Relaxed crystal structures

NiPd2O3 (R-3m), relaxed in r2SCAN+U:
{"group": "R-3m", "cell": {"a": 2.895, "c": 29.123}, "sites": [["Ni", "3a", 0, 0, 0], ["Pd", "6c", 0, 0, 0.4357], ["O", "3b", 0, 0, 0.5], ["O", "6c", 0, 0, 0.3691]]}

NiPd2O3 (C2/c), relaxed in r2SCAN+U:
{"group": "C2/c", "cell": {"a": 4.26, "b": 4.348, "c": 15.512, "beta": 99.27}, "sites": [["Ni", "4a", 0, 0, 0], ["Pd", "8f", 0.1961, 0.589, 0.1627], ["O", "8f", 0.3916, -0.1569, 0.0738], ["O", "4e", 0, 0.3364, 0.25]]}

NiPd2O3 (P1), relaxed in r2SCAN+U:
{"group": "P1", "cell": {"a": 5.312, "b": 2.998, "c": 17.597, "alpha": 90.05, "beta": 84.48, "gamma": 88.97}, "sites": [["O", "1a", 0, 0, 0], ["O", "1a", 0.5016, 0.4685, -0.001], ["Ni", "1a", 0.3141, -0.0178, 0.0536], ["Ni", "1a", 0.8147, 0.4907, 0.0526], ["O", "1a", 0.6292, -0.0464, 0.1222], ["O", "1a", 0.1321, 0.5047, 0.1273], ["Ni", "1a", 0.9317, -0.0255, 0.1978], ["Ni", "1a", 0.4346, 0.5159, 0.1873], ["O", "1a", 0.2687, 0.0641, 0.2473], ["O", "1a", 0.7188, 0.4402, 0.2487], ["Pd", "1a", 0.4664, 0.2273, 0.335], ["O", "1a", 0.1892, 0.2027, 0.4245], ["O", "1a", 0.6845, 0.2374, 0.4247], ["Pd", "1a", 0.9366, 0.7197, 0.4259], ["Pd", "1a", 0.4089, 0.222, 0.5118], ["O", "1a", 0.1339, 0.2157, 0.6001], ["O", "1a", 0.6275, 0.2314, 0.6001], ["Pd", "1a", 0.881, 0.7236, 0.5992], ["Pd", "1a", 0.3522, 0.2251, 0.6897], ["O", "1a", 0.0742, 0.2129, 0.7734], ["O", "1a", 0.5776, 0.2391, 0.7731], ["Pd", "1a", 0.8284, 0.726, 0.765], ["Pd", "1a", 0.0525, 0.1018, 0.8899], ["Pd", "1a", 0.5216, 0.3586, 0.8895]]}

NiPd2O3 (C2/m), relaxed in r2SCAN+U:
{"group": "C2/m", "cell": {"a": 31.645, "b": 2.965, "c": 5.93, "beta": 90.53}, "sites": [["Ni", "4i", 0.2169, 0, 0.3683], ["Ni", "4i", 0.2177, 0, 0.873], ["Pd", "4i", 0.0439, 0, 0.8894], ["Pd", "4i", 0.1342, 0, 0.6747], ["Pd", "4i", 0.3712, 0, 0.8221], ["Pd", "4i", 0.4571, 0, 0.6074], ["O", "4i", 0.0189, 0, 0.2001], ["O", "4i", 0.0675, 0, 0.5793], ["O", "4i", 0.1064, 0, 0.9807], ["O", "4i", 0.1539, 0, 0.3621], ["O", "4i", 0.2813, 0, 0.8832], ["O", "4i", 0.2821, 0, 0.372]]}

NiPd2O3 (Pm), relaxed in r2SCAN+U:
{"group": "Pm", "cell": {"a": 2.961, "b": 2.975, "c": 31.352, "beta": 90.22}, "sites": [["Ni", "1a", 0, 0, 0], ["Ni", "1a", 0.0028, 0, 0.1356], ["Ni", "1b", 0.4946, 0.5, 0.9318], ["Ni", "1b", 0.5013, 0.5, 0.0667], ["Pd", "1a", 0.0693, 0, 0.8646], ["Pd", "1a", 0.5138, 0, 0.326], ["Pd", "1a", 0.5213, 0, 0.5018], ["Pd", "1a", 0.5353, 0, 0.6775], ["Pd", "1b", 0.0103, 0.5, 0.2378], ["Pd", "1b", 0.0173, 0.5, 0.4139], ["Pd", "1b", 0.0271, 0.5, 0.5897], ["Pd", "1b", 0.1035, 0.5, 0.7653], ["O", "1a", 0.0076, 0, 0.1978], ["O", "1a", 0.0121, 0, 0.2825], ["O", "1a", 0.0155, 0, 0.3702], ["O", "1a", 0.0194, 0, 0.4578], ["O", "1a", 0.0234, 0, 0.5458], ["O", "1a", 0.0326, 0, 0.6333], ["O", "1a", 0.0402, 0, 0.7211], ["O", "1a", 0.2379, 0, 0.8049], ["O", "1a", 0.9886, 0, 0.9309], ["O", "1a", 0.9998, 0, 0.0641], ["O", "1b", 0.498, 0.5, 0.9963], ["O", "1b", 0.5022, 0.5, 0.1295]]}

NiPd2O3 (Cm), relaxed in r2SCAN+U:
{"group": "Cm", "cell": {"a": 60.944, "b": 3, "c": 3.01, "beta": 91.93}, "sites": [["Ni", "2a", 0, 0, 0], ["Ni", "2a", 0.068, 0, 0.0479], ["Ni", "2a", 0.4652, 0, 0.4733], ["Ni", "2a", 0.5338, 0, 0.5249], ["Pd", "2a", 0.1557, 0, 0.6825], ["Pd", "2a", 0.245, 0, 0.8333], ["Pd", "2a", 0.3344, 0, 0.9004], ["Pd", "2a", 0.6043, 0, 0.567], ["Pd", "2a", 0.7003, 0, 0.2948], ["Pd", "2a", 0.7897, 0, 0.3685], ["Pd", "2a", 0.8793, 0, 0.4314], ["Pd", "2a", 0.9318, 0, 0.9611], ["O", "2a", 0.0337, 0, 0.0252], ["O", "2a", 0.1012, 0, 0.0625], ["O", "2a", 0.4995, 0, 0.5], ["O", "2a", 0.5678, 0, 0.5496], ["O", "2a", 0.6362, 0, 0.5063], ["O", "2a", 0.6781, 0, 0.7758], ["O", "2a", 0.7226, 0, 0.8121], ["O", "2a", 0.7673, 0, 0.8526], ["O", "2a", 0.8119, 0, 0.884], ["O", "2a", 0.8566, 0, 0.9159], ["O", "2a", 0.9001, 0, 0.9454], ["O", "2a", 0.9665, 0, 0.9735]]}

NiPd2O3 (Cm), relaxed in r2SCAN+U:
{"group": "Cm", "cell": {"a": 197.484, "b": 3.002, "c": 2.999, "beta": 91.01}, "sites": [["O", "2a", 0, 0, 0], ["Ni", "2a", 0.4997, 0, 0.5096], ["Ni", "2a", 0.0104, 0, 0.0229], ["O", "2a", 0.5102, 0, 0.5215], ["O", "2a", 0.0208, 0, 0.0325], ["Ni", "2a", 0.5209, 0, 0.533], ["Ni", "2a", 0.0314, 0, 0.0438], ["O", "2a", 0.5313, 0, 0.5433], ["O", "2a", 0.0418, 0, 0.054], ["Ni", "2a", 0.5419, 0, 0.5545], ["Ni", "2a", 0.0524, 0, 0.0652], ["O", "2a", 0.5523, 0, 0.5646], ["O", "2a", 0.0628, 0, 0.0753], ["Ni", "2a", 0.5629, 0, 0.5759], ["Ni", "2a", 0.0734, 0, 0.0866], ["O", "2a", 0.5733, 0, 0.586], ["O", "2a", 0.0838, 0, 0.0967], ["Ni", "2a", 0.5839, 0, 0.5972], ["Ni", "2a", 0.0944, 0, 0.1078], ["O", "2a", 0.5943, 0, 0.6074], ["O", "2a", 0.1048, 0, 0.1184], ["Ni", "2a", 0.6049, 0, 0.6191], ["Ni", "2a", 0.1154, 0, 0.1309], ["O", "2a", 0.6153, 0, 0.6294], ["O", "2a", 0.1253, 0, 0.1411], ["Ni", "2a", 0.6262, 0, 0.6394], ["O", "2a", 0.636, 0, 0.6592], ["O", "2a", 0.6494, 0, 0.6693], ["O", "2a", 0.6631, 0, 0.6852], ["O", "2a", 0.6769, 0, 0.7011], ["O", "2a", 0.6907, 0, 0.7171], ["O", "2a", 0.7045, 0, 0.7331], ["O", "2a", 0.7183, 0, 0.7492], ["O", "2a", 0.7321, 0, 0.7652], ["O", "2a", 0.746, 0, 0.7813], ["O", "2a", 0.7598, 0, 0.7973], ["O", "2a", 0.7736, 0, 0.8134], ["O", "2a", 0.7874, 0, 0.8294], ["O", "2a", 0.8012, 0, 0.8454], ["O", "2a", 0.815, 0, 0.8614], ["O", "2a", 0.8288, 0, 0.8774], ["O", "2a", 0.8426, 0, 0.8933], ["O", "2a", 0.8564, 0, 0.9093], ["O", "2a", 0.8702, 0, 0.9252], ["O", "2a", 0.8841, 0, 0.9412], ["O", "2a", 0.8979, 0, 0.9572], ["O", "2a", 0.9117, 0, 0.9733], ["O", "2a", 0.9255, 0, 0.9901], ["O", "2a", 0.9393, 0, 1.0066], ["O", "2a", 0.9531, 0, 1.0296], ["O", "2a", 0.9668, 0, 1.0502], ["O", "2a", 0.98, 0, 0.2693], ["Pd", "2a", 0.1423, 0, 0.6633], ["Pd", "2a", 0.6562, 0, 0.1771], ["Pd", "2a", 0.17, 0, 0.6931], ["Pd", "2a", 0.6838, 0, 0.2091], ["Pd", "2a", 0.1976, 0, 0.7251], ["Pd", "2a", 0.7114, 0, 0.2412], ["Pd", "2a", 0.2252, 0, 0.7572], ["Pd", "2a", 0.7391, 0, 0.2733], ["Pd", "2a", 0.2529, 0, 0.7893], ["Pd", "2a", 0.7667, 0, 0.3053], ["Pd", "2a", 0.2805, 0, 0.8214], ["Pd", "2a", 0.7943, 0, 0.3374], ["Pd", "2a", 0.3081, 0, 0.8534], ["Pd", "2a", 0.8219, 0, 0.3694], ["Pd", "2a", 0.3357, 0, 0.8853], ["Pd", "2a", 0.8495, 0, 0.4013], ["Pd", "2a", 0.3633, 0, 0.9173], ["Pd", "2a", 0.8771, 0, 0.4332], ["Pd", "2a", 0.391, 0, 0.9492], ["Pd", "2a", 0.9048, 0, 0.4652], ["Pd", "2a", 0.4186, 0, 0.9815], ["Pd", "2a", 0.9324, 0, 0.4982], ["Pd", "2a", 0.4462, 0, 1.0171], ["Pd", "2a", 0.96, 0, 0.5388], ["Pd", "2a", 0.4738, 0, 0.1244], ["Pd", "2a", 0.9894, 0, 0.0962]]}

NiPd2O3 (Cccm), relaxed in r2SCAN+U:
{"group": "Cccm", "cell": {"a": 4.212, "b": 12.738, "c": 5.355}, "sites": [["Ni", "4e", 0.25, 0.25, 0], ["Pd", "8l", 0.7527, 0.4144, 0], ["O", "8h", 0, 0.3304, 0.25], ["O", "4a", 0, 0, 0.25]]}

NiPd2O3 (P42/mmc), relaxed in r2SCAN+U:
{"group": "P4_2/mmc", "cell": {"a": 8.974, "c": 5.352}, "sites": [["Ni", "2c", 0, 0.5, 0], ["Ni", "4m", 0.3199, 0.5, 0], ["Pd", "4l", 0.1694, 0, 0.5], ["Pd", "8q", 0.3318, 0.1684, 0], ["O", "2e", 0, 0, 0.25], ["O", "8o", 0, 0.3366, 0.2471], ["O", "8n", 0.3353, 0.3353, 0.25]]}

NiPd2O3 (C2/c), relaxed in r2SCAN+U:
{"group": "C2/c", "cell": {"a": 12.727, "b": 4.206, "c": 6.814, "beta": 128.09}, "sites": [["Ni", "4a", 0, 0, 0], ["Pd", "8f", 0.163, 0.4927, 0.0006], ["O", "4e", 0, 0.2508, 0.25], ["O", "8f", 0.1643, 0.7532, 0.2479]]}

NiPd2O3 (Pmna), relaxed in r2SCAN+U:
{"group": "Pmna", "cell": {"a": 16.027, "b": 4.243, "c": 4.244}, "sites": [["Ni", "4e", 0.3323, 0, 0], ["Pd", "2a", 0, 0, 0], ["Pd", "2c", 0.5, 0.5, 0], ["Pd", "4f", 0.167, 0.5, 0], ["O", "4g", 0.25, 0.2449, 0.25], ["O", "8i", 0.085, 0.2467, 0.2532]]}

NiPd2O3 (Ama2), relaxed in r2SCAN+U:
{"group": "Ama2", "cell": {"a": 5.364, "b": 12.717, "c": 4.208}, "sites": [["Ni", "4b", 0.25, 0.0849, 0], ["Pd", "4b", 0.25, 0.2456, 0.478], ["Pd", "4b", 0.25, 0.9198, 0.4937], ["O", "4a", 0, 0, 0.2386], ["O", "8c", 0.0032, 0.1654, 0.7404]]}

NiPd2O3 (Pm), relaxed in r2SCAN:
{"group": "Pm", "cell": {"a": 2.96, "b": 2.973, "c": 31.172, "beta": 90.29}, "sites": [["Ni", "1a", 0, 0, 0], ["Ni", "1a", 0.0105, 0, 0.1351], ["Ni", "1b", 0.4908, 0.5, 0.932], ["Ni", "1b", 0.5073, 0.5, 0.0659], ["Pd", "1a", 0.0712, 0, 0.8659], ["Pd", "1a", 0.514, 0, 0.3241], ["Pd", "1a", 0.524, 0, 0.501], ["Pd", "1a", 0.541, 0, 0.6778], ["Pd", "1b", 0.0104, 0.5, 0.2354], ["Pd", "1b", 0.0187, 0.5, 0.4125], ["Pd", "1b", 0.0313, 0.5, 0.5894], ["Pd", "1b", 0.1106, 0.5, 0.7661], ["O", "1a", 0.0105, 0, 0.1948], ["O", "1a", 0.0117, 0, 0.2803], ["O", "1a", 0.0163, 0, 0.3686], ["O", "1a", 0.0215, 0, 0.4567], ["O", "1a", 0.0267, 0, 0.5452], ["O", "1a", 0.0377, 0, 0.6333], ["O", "1a", 0.0466, 0, 0.7216], ["O", "1a", 0.2458, 0, 0.8061], ["O", "1a", 0.9836, 0, 0.9325], ["O", "1a", 1.0086, 0, 0.0648], ["O", "1b", 0.502, 0.5, 0.9975], ["O", "1b", 0.5115, 0.5, 0.1285]]}

NiPd2O3 (Pnma), relaxed in r2SCAN+U:
{"group": "Pnma", "cell": {"a": 6.792, "b": 9.845, "c": 4.21}, "sites": [["Ni", "4c", 0.2245, 0.25, 0.2138], ["Pd", "8d", 0.0996, 0.5872, 0.2538], ["O", "4c", 0.4678, 0.25, 0.4943], ["O", "8d", 0.1541, 0.0882, 0.493]]}

NiPd2O3 (Pnma), relaxed in r2SCAN:
{"group": "Pnma", "cell": {"a": 6.77, "b": 9.834, "c": 4.198}, "sites": [["Ni", "4c", 0.2246, 0.25, 0.212], ["Pd", "8d", 0.0993, 0.5874, 0.2532], ["O", "4c", 0.4686, 0.25, 0.4916], ["O", "8d", 0.1543, 0.0888, 0.4907]]}
